Relaxed structures: P6422 TaSi2(0001) on P63/mcm Ti5Si3(0001)

7 cells of TaSi2(0001) on 3 of Ti5Si3(0001), with [1-540] along [1-100]; the film is strained by +2.2% and +2.2% in the plane and −0.7% along its normal. The learned potential PET-MAD placed the film on the substrate, for up to three pairs of terminations. DFT then relaxed up to 6 Å on each side of the interface, with the rest of the substrate held and the rest of the film rigid, and the same atoms of each slab alone.

The interface (129 Si, 42 Ta and 75 Ti atoms), relaxed in r2SCAN+rVV10:
246
Lattice="0 12.8864 0 -11.16 -6.4432 0 0 0 38.4" pbc="T T F"
Si -8.886 -2.504 7.361
Si -4.543 0.001 7.359
Si -8.886 2.508 7.361
Si -1.446 2.507 7.361
Si -5.166 3.939 7.361
Si -8.263 6.444 7.359
Si -0.823 6.444 7.359
Si -5.166 8.951 7.361
Si -1.446 10.382 7.361
Ti -10.249 -4.869 7.456
Ti -6.53 -1.569 7.459
Ti -9.253 0.003 7.46
Ti -1.813 0.003 7.46
Ti -6.529 1.574 7.456
Ti -10.251 4.874 7.459
Ti -2.811 4.874 7.459
Ti -5.533 6.446 7.46
Ti -2.809 8.018 7.456
Ti -7.439 -4.295 8.425
Ti -3.721 -2.147 8.425
Ti -3.72 2.148 8.425
Ti -7.441 4.296 8.425
Ti -0.001 4.296 8.425
Ti 0 8.591 8.425
Si -9.692 -3.901 9.841
Si -5.972 -2.543 9.843
Si -10.374 0 9.844
Si -2.935 0 9.844
Si -5.972 2.542 9.841
Si -9.692 3.9 9.843
Si -2.252 3.9 9.843
Si -6.654 6.443 9.844
Si -2.252 8.985 9.841
Ti -8.361 -1.599 9.881
Ti -5.595 -0.001 9.878
Ti -8.362 1.597 9.88
Ti -0.922 1.597 9.88
Ti -4.641 4.844 9.881
Ti -9.315 6.442 9.878
Ti -1.875 6.442 9.878
Ti -4.643 8.041 9.88
Ti -0.921 11.288 9.881
Ti -7.44 -4.295 11.113
Ti -3.72 -2.149 11.113
Ti -3.72 2.148 11.113
Ti -7.44 4.295 11.113
Ti 0 4.295 11.113
Ti 0 8.591 11.113
Ti -10.23 -4.832 12.394
Si -8.899 -2.527 12.394
Ti -6.51 -1.611 12.394
Ti -9.3 0 12.394
Si -4.522 0 12.394
Ti -1.86 0 12.394
Ti -6.51 1.611 12.394
Si -8.899 2.527 12.394
Si -1.459 2.527 12.394
Si -5.179 3.916 12.394
Ti -10.23 4.832 12.394
Ti -2.79 4.832 12.394
Si -8.242 6.443 12.394
Ti -5.58 6.443 12.394
Si -0.802 6.443 12.394
Ti -2.79 8.054 12.394
Si -5.179 8.97 12.394
Si -1.459 10.36 12.394
Ti -7.46 -4.279 13.675
Ti -11.132 -2.157 13.67
Ti -3.729 -2.119 13.678
Ti -3.726 2.125 13.678
Ti -11.151 2.16 13.671
Ti -7.46 4.279 13.668
Si -2.253 3.919 14.837
Ti -4.623 4.872 14.809
Si -6.641 6.44 14.846
Ti -1.903 6.452 14.819
Ti -8.377 -1.615 14.941
Ti -5.593 0.012 14.944
Ti -8.376 1.626 14.922
Ti -4.652 8.036 14.851
Si -2.281 8.982 14.899
Si -9.704 -3.937 15.042
Si -5.984 -2.542 15.022
Si -10.386 0.005 15.002
Si -2.916 0.011 15.045
Ti -0.921 1.595 14.967
Si -5.968 2.57 15.023
Si -9.715 3.939 15.014
Ti -9.311 6.443 14.968
Ti -0.931 11.302 14.965
Ti -3.605 2.2 16.22
Ti -0.07 4.206 16.207
Ti -7.482 4.408 16.217
Ti -7.476 8.467 16.224
Ti -0.076 8.69 16.199
Ti -3.656 10.74 16.225
Si -5.186 3.951 17.148
Si -0.75 6.454 17.122
Si -5.226 9.034 17.18
Ti -2.771 4.887 17.312
Ti -5.559 6.484 17.349
Si -8.938 2.587 17.449
Si -8.904 -2.583 17.455
Ti -9.185 0.001 17.511
Si -4.488 0.036 17.453
Ti -2.849 7.993 17.476
Ti -6.564 -1.506 17.626
Ti -6.562 1.576 17.567
Ti -10.283 4.812 17.691
Si -1.564 10.259 17.789
Ti -10.175 -4.802 17.922
Si -1.518 2.651 17.89
Si -8.125 6.403 17.867
Ti -1.958 0.016 17.993
Ti -11.137 -1.815 18.716
Ti -4.034 2.388 18.743
Ti -0.056 8.265 18.733
Ti -3.997 -2.266 18.799
Ti -7.092 4.124 18.813
Ti -7.19 8.698 18.822
Si -3.837 6.134 19.369
Si -4.882 8.254 19.56
Si -7.488 0.017 19.776
Si -1.495 6.525 19.752
Si -10.034 -0.096 20.121
Ta -8.599 -2.382 20.182
Si -6.044 -2.079 20.216
Ta -4.74 0.215 20.166
Si -6.355 2.18 20.17
Ta -9.064 2.286 20.204
Si -9.007 4.988 20.237
Si -0.202 10.273 20.155
Si -10.955 -3.762 20.259
Si -2.334 -1.292 20.329
Si -2.288 1.486 20.274
Ta -2.117 4.158 20.305
Ta -6.495 6.237 20.345
Si -8.851 7.548 20.28
Ta -0.048 0.002 20.356
Si -4.775 4.194 20.365
Ta -2.57 8.821 20.376
Ta -4.096 -1.557 22.338
Si -10.866 1.499 22.283
Si -0.447 4.967 22.337
Si -4.519 8.638 22.305
Si -9.6 -3.171 22.429
Si -6.908 -2.402 22.403
Ta -8.899 -0.429 22.435
Si -6.263 0.434 22.394
Si -3.57 1.175 22.412
Si -7.786 5.181 22.445
Si -1.438 -0.462 22.485
Ta -1.02 2.229 22.474
Ta -5.724 3.18 22.533
Ta -10.294 4.16 22.515
Si -3.222 4.185 22.518
Si -5.075 5.982 22.473
Ta -2.457 6.808 22.453
Si -9.869 6.87 22.493
Ta -7.309 7.881 22.461
Si -8.223 2.201 22.553
Si -1.749 9.593 22.568
Ta -9.683 -4.594 24.622
Si -6.928 -3.686 24.632
Si -9.231 -1.867 24.6
Ta -6.479 -0.968 24.586
Si -3.776 -0.081 24.577
Si -8.531 0.904 24.636
Si -1.27 0.856 24.641
Si -6.02 1.745 24.628
Si -10.769 2.702 24.614
Ta -3.361 2.682 24.598
Ta -8.02 3.703 24.618
Si -0.595 3.703 24.596
Si -5.346 4.646 24.623
Si -2.828 5.474 24.637
Si -7.591 6.442 24.617
Ta -0.111 6.433 24.551
Ta -4.865 7.364 24.635
Si -2.147 8.25 24.613
Si -4.414 10.051 24.57
Ta -1.654 11.023 24.646
Si -10.088 5.557 24.652
Si -10.71 -3.648 26.786
Ta -8.069 -2.784 26.792
Si -5.425 -1.923 26.784
Si -10.208 -1.003 26.784
Si -2.739 -0.886 26.786
Si -7.522 0.034 26.786
Ta -0.098 -0.023 26.792
Ta -4.881 0.898 26.792
Ta -9.664 1.818 26.792
Si -2.236 1.759 26.784
Si -7.019 2.679 26.784
Si -4.333 3.716 26.786
Si -9.116 4.636 26.786
Ta -1.692 4.579 26.792
Ta -6.475 5.5 26.792
Si -3.831 6.361 26.784
Si -8.614 7.282 26.784
Si -1.145 7.398 26.786
Si -5.928 8.318 26.786
Ta -3.287 9.182 26.792
Si -0.642 10.043 26.784
Si -9.446 -3.199 28.939
Si -6.688 -2.371 28.94
Ta -4.082 -1.407 28.94
Ta -8.865 -0.487 28.94
Si -1.475 -0.438 28.939
Si -6.257 0.482 28.939
Si -3.499 1.311 28.94
Si -11.04 1.403 28.939
Si -8.282 2.231 28.94
Ta -0.894 2.275 28.94
Ta -5.677 3.195 28.94
Ta -10.46 4.116 28.94
Si -3.069 4.164 28.939
Si -0.31 4.993 28.94
Si -7.852 5.085 28.939
Si -5.093 5.913 28.94
Si -9.876 6.834 28.94
Ta -2.488 6.877 28.94
Ta -7.271 7.797 28.94
Si -4.663 8.767 28.939
Si -1.905 9.595 28.94
Ta -9.663 -4.626 31.006
Ta -6.474 -0.944 31.006
Ta -3.286 2.738 31.006
Ta -8.069 3.658 31.006
Ta -0.097 6.42 31.006
Ta -4.88 7.34 31.006
Ta -1.692 11.022 31.006
Si -7.019 -3.639 31.119
Si -9.116 -1.93 31.12
Si -3.83 0.043 31.119
Si -1.145 0.831 31.12
Si -8.613 0.964 31.119
Si -5.928 1.752 31.12
Si -10.71 2.672 31.12
Si -0.641 3.725 31.119
Si -5.424 4.646 31.119
Si -2.739 5.434 31.12
Si -10.207 5.566 31.119
Si -7.522 6.354 31.12
Si -2.236 8.327 31.119
Si -4.333 10.036 31.12

The strained slab of P6422 TaSi2(0001) alone (84 Si and 42 Ta atoms), relaxed in r2SCAN+rVV10:
126
Lattice="0 12.8864 0 -11.16 -6.4432 0 0 0 24" pbc="T T F"
Si -10.396 -4.056 6.395
Si -10.639 -0.531 6.401
Si -5.444 -2.033 6.461
Si -2.591 -1.104 6.513
Si -7.226 -0.33 6.528
Si -2.66 2.208 6.524
Si -7.276 2.966 6.512
Si -4.455 3.879 6.458
Si -9.238 4.621 6.491
Si -3.876 6.541 6.527
Si -8.503 7.264 6.485
Si -1.384 7.472 6.475
Si -5.999 8.204 6.527
Si -0.631 10.118 6.491
Ta -8.044 -2.915 6.681
Ta -4.922 0.9 6.717
Ta -9.75 1.949 6.678
Ta -1.835 4.774 6.679
Ta -6.527 5.516 6.692
Ta -3.35 9.23 6.694
Ta -0.111 12.787 6.68
Si -9.557 -3.148 8.675
Ta -4.125 -1.36 8.722
Ta -8.914 -0.468 8.65
Si -1.557 -0.378 8.719
Si -6.344 0.546 8.748
Si -11.137 1.454 8.732
Si -8.31 2.226 8.721
Ta -0.957 2.318 8.652
Ta -5.744 3.21 8.727
Si -0.316 4.998 8.674
Si -7.932 5.109 8.744
Si -5.13 5.949 8.739
Si -9.892 6.84 8.736
Si -4.744 8.789 8.74
Si -1.934 9.628 8.742
Si -6.706 -2.378 8.755
Si -3.521 1.305 8.752
Ta -10.513 4.146 8.777
Si -3.166 4.226 8.753
Ta -2.559 6.91 8.797
Ta -7.313 7.83 8.798
Ta -9.708 -4.591 10.898
Si -6.992 -3.638 10.924
Si -9.243 -1.858 10.877
Ta -6.524 -0.917 10.904
Si -3.808 0.027 10.915
Si -8.607 0.932 10.883
Si -1.262 0.918 10.883
Si -6.062 1.82 10.914
Si -10.848 2.72 10.911
Ta -3.347 2.767 10.904
Ta -8.126 3.673 10.912
Si -0.627 3.709 10.877
Si -5.404 4.639 10.902
Si -2.876 5.489 10.922
Si -10.181 5.571 10.913
Si -7.664 6.397 10.92
Ta -0.161 6.442 10.897
Ta -4.934 7.368 10.924
Si -2.205 8.339 10.92
Si -4.465 10.099 10.902
Ta -1.741 11.064 10.913
Si -10.765 -3.619 13.08
Ta -8.124 -2.756 13.086
Si -5.479 -1.895 13.078
Si -10.262 -0.974 13.078
Si -2.793 -0.858 13.08
Ta -0.152 0.005 13.086
Si -7.576 0.062 13.08
Ta -4.935 0.926 13.086
Ta -9.718 1.846 13.086
Si -2.291 1.787 13.078
Si -7.073 2.708 13.078
Si -4.388 3.744 13.08
Ta -1.746 4.608 13.086
Si -9.17 4.665 13.08
Ta -6.529 5.528 13.086
Si -3.885 6.389 13.078
Si -8.668 7.31 13.078
Si -1.199 7.426 13.08
Si -5.982 8.347 13.08
Ta -3.341 9.21 13.086
Si -0.696 10.071 13.078
Si -9.5 -3.171 15.233
Si -6.742 -2.343 15.234
Ta -4.137 -1.379 15.234
Ta -8.92 -0.458 15.234
Si -1.529 -0.41 15.233
Si -6.312 0.511 15.233
Si -3.553 1.339 15.234
Si -11.095 1.431 15.233
Si -8.336 2.26 15.234
Ta -0.948 2.303 15.234
Ta -5.731 3.223 15.234
Ta -10.514 4.144 15.234
Si -3.123 4.193 15.233
Si -0.365 5.021 15.234
Si -7.906 5.113 15.233
Si -5.148 5.941 15.234
Si -9.931 6.862 15.234
Ta -2.542 6.905 15.234
Ta -7.325 7.826 15.234
Si -4.718 8.795 15.233
Si -1.959 9.623 15.234
Ta -9.717 -4.597 17.299
Ta -6.529 -0.916 17.299
Ta -3.34 2.766 17.299
Ta -8.123 3.687 17.299
Ta -0.152 6.448 17.299
Ta -4.934 7.368 17.299
Ta -1.746 11.05 17.299
Si -7.073 -3.61 17.413
Si -9.17 -1.902 17.414
Si -3.884 0.072 17.413
Si -1.199 0.86 17.414
Si -8.667 0.992 17.413
Si -5.982 1.78 17.414
Si -10.765 2.701 17.414
Si -0.696 3.753 17.413
Si -5.479 4.674 17.413
Si -2.793 5.462 17.414
Si -10.261 5.594 17.413
Si -7.576 6.382 17.414
Si -2.29 8.356 17.413
Si -4.388 10.064 17.414

The interface (129 Si, 42 Ta and 75 Ti atoms), relaxed in r2SCAN+rVV10:
246
Lattice="0 12.8864 0 -11.16 -6.4432 0 0 0 38.4" pbc="T T F"
Ti -7.443 -4.289 7.075
Ti -3.724 -2.15 7.075
Ti -3.723 2.154 7.075
Ti -7.444 4.294 7.075
Ti -0.004 4.294 7.075
Ti -0.003 8.597 7.075
Si -4.502 0.001 8.249
Si -8.222 6.444 8.249
Si -0.782 6.444 8.249
Si -8.909 -2.541 8.252
Si -8.91 2.546 8.255
Si -1.47 2.546 8.255
Si -5.189 3.902 8.252
Si -5.19 8.989 8.255
Si -1.469 10.345 8.252
Ti -10.235 -4.845 8.493
Ti -6.517 -1.594 8.493
Ti -9.287 0.002 8.494
Ti -1.847 0.002 8.494
Ti -6.515 1.598 8.493
Ti -10.237 4.849 8.493
Ti -2.797 4.849 8.493
Ti -5.567 6.446 8.494
Ti -2.795 8.041 8.493
Ti -7.44 -4.296 9.572
Ti -3.721 -2.147 9.572
Ti -3.72 2.147 9.572
Ti -7.441 4.296 9.572
Ti -0.001 4.296 9.572
Ti 0 8.59 9.572
Si -9.699 -3.914 10.913
Si -5.979 -2.531 10.914
Ti -8.367 -1.609 10.874
Si -10.359 -0.001 10.914
Ti -5.581 -0.002 10.873
Si -2.919 -0.001 10.914
Ti -8.368 1.607 10.873
Ti -0.928 1.607 10.873
Si -5.979 2.529 10.913
Si -9.699 3.912 10.914
Si -2.259 3.912 10.914
Ti -4.647 4.834 10.874
Ti -9.301 6.442 10.873
Si -6.639 6.442 10.914
Ti -1.861 6.442 10.873
Ti -4.649 8.05 10.873
Si -2.259 8.973 10.913
Ti -0.927 11.277 10.874
Ti -3.721 -2.148 12.15
Ti -7.441 4.295 12.15
Ti -0.001 4.295 12.15
Ti -7.44 -4.295 12.15
Ti -3.72 2.148 12.15
Ti 0 8.591 12.15
Ti -10.23 -4.832 13.428
Si -8.899 -2.527 13.428
Ti -6.51 -1.611 13.428
Ti -9.3 0 13.428
Si -4.522 0 13.428
Ti -1.86 0 13.428
Ti -6.51 1.611 13.428
Si -8.899 2.527 13.428
Si -1.459 2.527 13.428
Si -5.179 3.916 13.428
Ti -10.23 4.832 13.428
Ti -2.79 4.832 13.428
Si -8.242 6.443 13.428
Ti -5.58 6.443 13.428
Si -0.802 6.443 13.428
Ti -2.79 8.054 13.428
Si -5.179 8.97 13.428
Si -1.459 10.36 13.428
Ti -7.441 -4.282 14.708
Ti -3.713 -2.137 14.731
Ti -3.704 2.144 14.736
Ti -7.434 4.277 14.713
Ti -0.003 4.309 14.704
Ti -0.017 8.578 14.73
Si -9.695 -3.905 15.908
Si -9.684 3.849 15.949
Ti -9.406 6.42 15.934
Si -6.721 6.453 15.925
Si -5.982 -2.534 15.975
Si -10.348 0.013 15.96
Ti -5.556 0.018 15.988
Ti -8.303 1.571 15.969
Ti -0.926 1.647 16.034
Si -5.923 2.572 16.005
Si -2.252 3.925 15.963
Ti -4.635 4.921 15.967
Ti -1.833 6.436 16.036
Ti -4.701 8.053 15.973
Si -2.277 8.957 16.008
Ti -0.924 11.218 15.975
Ti -8.387 -1.623 16.068
Si -2.914 0.002 16.051
Ti -11.112 -2.132 17.302
Ti -7.441 4.319 17.328
Ti -3.74 10.703 17.331
Ti -7.501 -4.251 17.377
Ti -3.634 2.193 17.426
Ti -0.028 8.554 17.421
Ti -6.524 -1.437 18.319
Ti -1.5 0.076 18.337
Ti -10.225 -4.718 18.359
Ti -9.333 -0.006 18.41
Si -4.304 -0.032 18.373
Si -8.85 2.537 18.438
Ti -10.3 4.744 18.36
Ti -2.75 4.854 18.425
Si -8.357 6.439 18.387
Ti -5.737 6.467 18.35
Ti -2.952 7.806 18.379
Si -5.242 9.044 18.421
Si -1.56 10.339 18.393
Ti -6.314 1.601 18.496
Si -5.169 3.962 18.458
Si -0.771 6.405 18.54
Si -1.41 2.64 18.576
Si -8.886 -2.521 18.664
Si -7.438 4.588 20.054
Si -3.935 -1.967 20.183
Ta -0.027 4.364 20.323
Si -5.866 -0.196 20.534
Si -10.602 0.84 20.525
Si -10.094 3.375 20.549
Si -2.252 6.307 20.549
Si -7.037 7.178 20.549
Si -4.347 8.088 20.532
Si -1.065 11.665 20.495
Si -9.004 -4.074 20.604
Ta -6.515 -3.03 20.623
Si -8.513 -1.097 20.578
Ta -3.236 0.778 20.591
Si -0.587 1.503 20.556
Si -5.466 2.697 20.622
Si -2.692 3.474 20.571
Ta -1.566 8.938 20.603
Ta -8.018 1.511 20.695
Ta -4.753 5.363 20.67
Ta -9.663 6.214 20.657
Si -5.056 -2.55 22.699
Si -9.879 -1.652 22.672
Si -4.628 0.332 22.707
Si -1.874 1.103 22.739
Ta -4.021 3.036 22.742
Ta -8.787 3.976 22.708
Si -1.37 4.014 22.66
Si -6.21 4.959 22.749
Si -11.054 5.832 22.747
Si -8.214 6.618 22.748
Ta -0.839 6.73 22.71
Si -3.043 8.652 22.715
Si -0.245 9.422 22.73
Ta -2.496 11.314 22.652
Ta -10.449 -4.345 22.764
Si -7.865 -3.341 22.77
Ta -7.248 -0.645 22.763
Si -9.417 1.239 22.778
Si -6.644 2.084 22.768
Si -3.415 5.739 22.777
Ta -5.623 7.644 22.762
Si -10.768 -5.755 24.914
Si -10.074 -2.919 24.908
Si -7.568 -2.064 24.919
Ta -4.842 -1.107 24.887
Ta -9.614 -0.204 24.896
Si -2.127 -0.183 24.886
Si -6.878 0.76 24.92
Si -4.373 1.618 24.903
Si -9.15 2.558 24.904
Ta -1.646 2.577 24.874
Ta -6.42 3.5 24.909
Si -3.688 4.445 24.914
Si -8.493 5.345 24.91
Si -1.183 5.303 24.897
Si -5.97 6.219 24.904
Ta -3.226 7.189 24.894
Ta -8.035 8.086 24.898
Si -0.514 8.116 24.901
Si -5.294 9.059 24.901
Si -2.77 9.93 24.881
Ta -0.056 10.848 24.894
Si -9.072 -3.815 27.07
Ta -6.43 -2.952 27.076
Si -3.786 -2.091 27.068
Si -8.569 -1.17 27.068
Si -5.883 -0.133 27.07
Ta -3.242 0.73 27.076
Si -10.666 0.787 27.07
Si -0.597 1.591 27.068
Ta -8.025 1.65 27.076
Si -5.38 2.512 27.068
Si -10.163 3.432 27.068
Si -2.694 3.548 27.07
Ta -0.053 4.412 27.076
Si -7.477 4.469 27.07
Ta -4.836 5.332 27.076
Si -2.192 6.194 27.068
Ta -9.619 6.253 27.076
Si -6.974 7.114 27.068
Si -4.289 8.151 27.07
Ta -1.647 9.014 27.076
Si -1.1 11.832 27.07
Ta -10.415 -4.336 29.224
Si -7.807 -3.367 29.224
Si -5.049 -2.539 29.224
Si -9.831 -1.618 29.224
Ta -7.226 -0.654 29.224
Si -4.619 0.315 29.224
Si -1.86 1.143 29.224
Si -9.401 1.235 29.224
Si -6.643 2.064 29.224
Ta -4.038 3.028 29.224
Ta -8.82 3.948 29.224
Si -1.43 3.997 29.224
Si -6.213 4.917 29.224
Si -3.454 5.745 29.224
Si -10.996 5.838 29.224
Si -8.237 6.666 29.224
Ta -0.849 6.709 29.224
Ta -5.632 7.63 29.224
Si -3.024 8.599 29.224
Si -0.266 9.427 29.224
Ta -2.443 11.312 29.224
Ta -4.835 -1.111 31.29
Ta -9.618 -0.191 31.29
Ta -1.647 2.57 31.29
Ta -6.43 3.491 31.29
Ta -3.241 7.173 31.29
Ta -8.024 8.093 31.29
Ta -0.053 10.855 31.29
Si -10.666 -5.78 31.405
Si -10.162 -2.886 31.404
Si -7.477 -2.098 31.405
Si -2.191 -0.124 31.404
Si -6.974 0.796 31.404
Si -4.289 1.584 31.405
Si -9.071 2.505 31.405
Si -3.785 4.478 31.404
Si -1.1 5.266 31.405
Si -8.568 5.398 31.404
Si -5.883 6.186 31.405
Si -0.597 8.16 31.404
Si -5.38 9.08 31.404
Si -2.694 9.868 31.405

The interface (129 Si, 42 Ta and 75 Ti atoms), relaxed in r2SCAN+rVV10:
246
Lattice="0 12.8864 0 -11.16 -6.4432 0 0 0 38.4" pbc="T T F"
Ti -7.443 -4.29 6.928
Ti -3.724 2.153 6.928
Ti -0.004 8.596 6.928
Si -8.892 -2.551 8.087
Si -4.502 0.02 8.082
Si -8.926 2.535 8.082
Si -1.486 2.535 8.082
Si -5.172 3.892 8.087
Si -8.222 6.463 8.082
Si -0.782 6.463 8.082
Si -5.206 8.978 8.082
Si -1.452 10.335 8.087
Ti -10.232 -4.871 8.314
Ti -6.543 -1.584 8.315
Ti -9.266 0.019 8.314
Ti -1.826 0.019 8.314
Ti -6.512 1.572 8.314
Ti -10.262 4.86 8.315
Ti -2.822 4.86 8.315
Ti -5.546 6.462 8.314
Ti -2.792 8.015 8.314
Ti -3.723 -2.147 9.259
Ti -7.443 4.296 9.259
Ti -0.003 4.296 9.259
Ti -7.439 -4.295 9.411
Ti -3.719 2.148 9.411
Ti 0.001 8.591 9.411
Si -9.715 -3.899 10.701
Si -5.96 -2.525 10.701
Ti -8.363 -1.612 10.677
Si -10.365 -0.021 10.701
Ti -5.581 0.005 10.676
Si -2.925 -0.021 10.701
Ti -8.373 1.605 10.675
Ti -0.933 1.605 10.675
Si -5.995 2.544 10.701
Si -9.68 3.919 10.701
Si -2.24 3.919 10.701
Ti -4.643 4.831 10.677
Ti -9.301 6.448 10.676
Si -6.645 6.422 10.701
Ti -1.861 6.448 10.676
Ti -4.653 8.048 10.675
Si -2.275 8.988 10.701
Ti -0.923 11.274 10.677
Ti -7.441 -4.295 11.95
Ti -3.721 2.148 11.95
Ti -0.001 8.591 11.95
Ti -3.721 -2.148 11.953
Ti -7.441 4.295 11.953
Ti -0.001 4.295 11.953
Ti -10.23 -4.832 13.226
Si -8.899 -2.527 13.226
Ti -6.51 -1.611 13.226
Ti -9.3 0 13.226
Si -4.522 0 13.226
Ti -1.86 0 13.226
Ti -6.51 1.611 13.226
Si -8.899 2.527 13.226
Si -1.459 2.527 13.226
Si -5.179 3.916 13.226
Ti -10.23 4.832 13.226
Ti -2.79 4.832 13.226
Si -8.242 6.443 13.226
Ti -5.58 6.443 13.226
Si -0.802 6.443 13.226
Ti -2.79 8.054 13.226
Si -5.179 8.97 13.226
Si -1.459 10.36 13.226
Ti -11.151 -2.16 14.489
Ti -3.727 -2.144 14.506
Ti -3.731 2.134 14.518
Ti -7.423 4.305 14.535
Ti -7.422 8.583 14.518
Ti -0.013 8.608 14.498
Si -10.379 -0.018 15.718
Ti -0.895 1.562 15.743
Si -2.232 3.912 15.727
Ti -1.915 6.45 15.729
Ti -0.917 11.302 15.707
Si -9.687 -3.905 15.761
Si -5.979 -2.509 15.776
Ti -8.358 -1.57 15.754
Ti -5.592 -0.005 15.791
Si -2.917 -0.038 15.783
Ti -8.393 1.608 15.778
Si -6.013 2.531 15.824
Si -9.672 3.944 15.773
Ti -4.626 4.822 15.78
Si -6.614 6.428 15.842
Ti -9.261 6.461 15.79
Ti -4.65 8.069 15.802
Si -2.292 9.014 15.8
Ti -0.002 8.586 16.932
Ti -7.406 -4.26 17.028
Ti -3.69 2.132 16.96
Ti -11.148 -2.151 17.082
Ti -3.795 -2.141 17.142
Ti -7.446 4.298 17.194
Ti -9.345 0.067 18.223
Ti -10.333 4.905 18.244
Si -0.846 6.363 18.237
Si -1.564 10.382 18.152
Ti -10.143 -4.876 18.297
Si -8.952 -2.461 18.283
Si -1.335 2.515 18.256
Si -5.258 3.844 18.336
Ti -2.784 4.747 18.271
Ti -2.781 8.123 18.329
Ti -6.508 -1.654 18.412
Si -4.502 -0.067 18.397
Ti -1.944 -0.014 18.407
Ti -6.557 1.518 18.409
Si -8.947 2.656 18.37
Si -8.1 6.413 18.36
Ti -5.419 6.471 18.363
Si -5.165 9.038 18.425
Ti -3.601 2.179 19.222
Ti -0.119 8.549 19.162
Ti -7.592 -4.204 19.46
Ta -3.754 -2.139 20.463
Si -4.662 5.098 20.51
Si -9.559 6.104 20.527
Si -0.996 11.588 20.489
Si -5.948 -0.182 20.573
Si -8.082 1.565 20.594
Si -4.317 7.928 20.571
Si -9.589 -3.755 20.727
Ta -8.523 -1.298 20.713
Si -10.555 0.402 20.735
Ta -0.696 1.476 20.718
Si -7.608 4.207 20.747
Si -0.083 4.429 20.733
Ta -2.095 6.253 20.691
Si -6.188 -2.817 20.811
Si -3.14 0.415 20.809
Si -2.535 3.625 20.792
Si -1.814 9.004 20.791
Ta -5.436 2.422 20.934
Ta -10.09 3.405 20.939
Ta -6.83 6.704 20.881
Ta -7.752 -3.575 22.788
Si -2.4 11.137 22.829
Si -10.403 -4.555 22.899
Si -5.031 -2.521 22.891
Si -9.931 -1.633 22.906
Si -7.15 -0.834 22.865
Ta -4.608 0.154 22.912
Ta -9.32 1.083 22.936
Si -1.965 1.126 22.917
Si -3.944 2.852 22.941
Ta -6.105 4.733 22.878
Ta -10.982 5.673 22.873
Si -3.519 5.759 22.874
Si -8.385 6.634 22.878
Si -0.783 6.551 22.918
Si -5.52 7.433 22.908
Ta -3.003 8.432 22.942
Si -6.789 2.029 22.967
Si -8.713 3.782 22.979
Ta -1.346 3.848 22.994
Si -0.387 9.417 22.958
Si -7.419 -2.157 25.03
Si -8.072 7.949 25.041
Si -10.604 -5.832 25.086
Ta -10.147 -3.086 25.062
Si -4.91 -1.258 25.09
Si -9.672 -0.348 25.085
Ta -2.179 -0.324 25.063
Ta -6.965 0.58 25.085
Si -4.231 1.547 25.085
Si -1.715 2.41 25.108
Si -9.013 2.471 25.104
Si -6.481 3.343 25.083
Ta -3.746 4.303 25.07
Ta -8.543 5.222 25.091
Si -1.017 5.267 25.104
Si -5.824 6.147 25.074
Si -3.301 7.017 25.087
Ta -0.571 7.976 25.086
Ta -5.353 8.897 25.054
Si -2.621 9.855 25.081
Si -0.115 10.721 25.075
Si -9.09 -4.056 27.246
Si -6.404 -3.019 27.249
Si -5.901 -0.374 27.246
Si -10.684 0.547 27.246
Si -3.216 0.663 27.249
Si -7.998 1.583 27.249
Si -2.713 3.308 27.246
Si -7.496 4.228 27.246
Si -0.027 4.345 27.249
Si -4.81 5.265 27.249
Si -9.593 6.186 27.249
Si -4.307 7.91 27.246
Si -1.621 8.947 27.249
Si -1.119 11.592 27.246
Ta -3.763 -2.156 27.254
Ta -8.546 -1.235 27.254
Ta -0.575 1.526 27.254
Ta -5.357 2.447 27.254
Ta -10.14 3.367 27.254
Ta -2.169 6.129 27.254
Ta -6.952 7.049 27.254
Si -10.353 -4.504 29.403
Ta -7.748 -3.54 29.403
Si -5.14 -2.571 29.402
Si -9.923 -1.65 29.402
Si -7.164 -0.822 29.403
Ta -4.559 0.142 29.403
Ta -9.342 1.062 29.403
Si -1.951 1.111 29.402
Si -6.734 2.032 29.402
Si -3.976 2.86 29.403
Si -8.758 3.78 29.403
Ta -1.37 3.824 29.403
Ta -6.153 4.744 29.403
Ta -10.936 5.665 29.403
Si -3.546 5.713 29.402
Si -0.787 6.542 29.403
Si -8.328 6.634 29.402
Si -5.57 7.462 29.403
Ta -2.965 8.426 29.403
Si -0.357 9.395 29.402
Si -2.381 11.144 29.403
Ta -10.14 -3.076 31.468
Ta -2.168 -0.315 31.468
Ta -6.951 0.605 31.468
Ta -3.762 4.287 31.468
Ta -8.545 5.208 31.468
Ta -0.574 7.969 31.468
Ta -5.357 8.889 31.468
Si -10.684 -5.771 31.582
Si -7.495 -2.089 31.582
Si -4.81 -1.301 31.583
Si -9.593 -0.381 31.583
Si -4.307 1.593 31.582
Si -1.621 2.38 31.583
Si -9.089 2.513 31.582
Si -6.404 3.301 31.583
Si -1.118 5.274 31.582
Si -5.901 6.195 31.582
Si -3.216 6.983 31.583
Si -7.998 7.903 31.583
Si -2.712 9.877 31.582
Si -0.027 10.665 31.583
